Relaxed crystal structures

CaNb2O6 (Pmma), relaxed in HSE06:
{"group": "Pmma", "cell": {"a": 10.164, "b": 3.875, "c": 6.703}, "sites": [["Ca", "2e", 0.25, 0, 0.4664], ["Nb", "4j", 0.0556, 0.5, 0.7295], ["O", "2b", 0, 0.5, 0], ["O", "2f", 0.25, 0.5, 0.7361], ["O", "4i", 0.0706, 0, 0.7042], ["O", "4j", 0.1088, 0.5, 0.4058]]}

CaTa2O6 (Pmma), relaxed in HSE06:
{"group": "Pmma", "cell": {"a": 10.257, "b": 3.89, "c": 6.638}, "sites": [["Ca", "2e", 0.25, 0, 0.4611], ["Ta", "4j", 0.058, 0.5, 0.727], ["O", "2b", 0, 0.5, 0], ["O", "2f", 0.25, 0.5, 0.7431], ["O", "4i", 0.0714, 0, 0.7051], ["O", "4j", 0.1094, 0.5, 0.4088]]}

BaNb2O6 (Fm-3m), relaxed in HSE06:
{"group": "Fm-3m", "cell": {"a": 7.95}, "sites": [["Ba", "4a", 0, 0, 0], ["Nb", "8c", 0.25, 0.25, 0.25], ["O", "24d", 0, 0.25, 0.25]]}

CaNb2O6 (Pm-3), relaxed in HSE06:
{"group": "Pm-3", "cell": {"a": 7.766}, "sites": [["Ca", "1a", 0, 0, 0], ["Ca", "3c", 0, 0.5, 0.5], ["Nb", "8i", 0.2509, 0.2509, 0.2509], ["O", "12j", 0, 0.2254, 0.2724], ["O", "12k", 0.5, 0.2882, 0.2184]]}
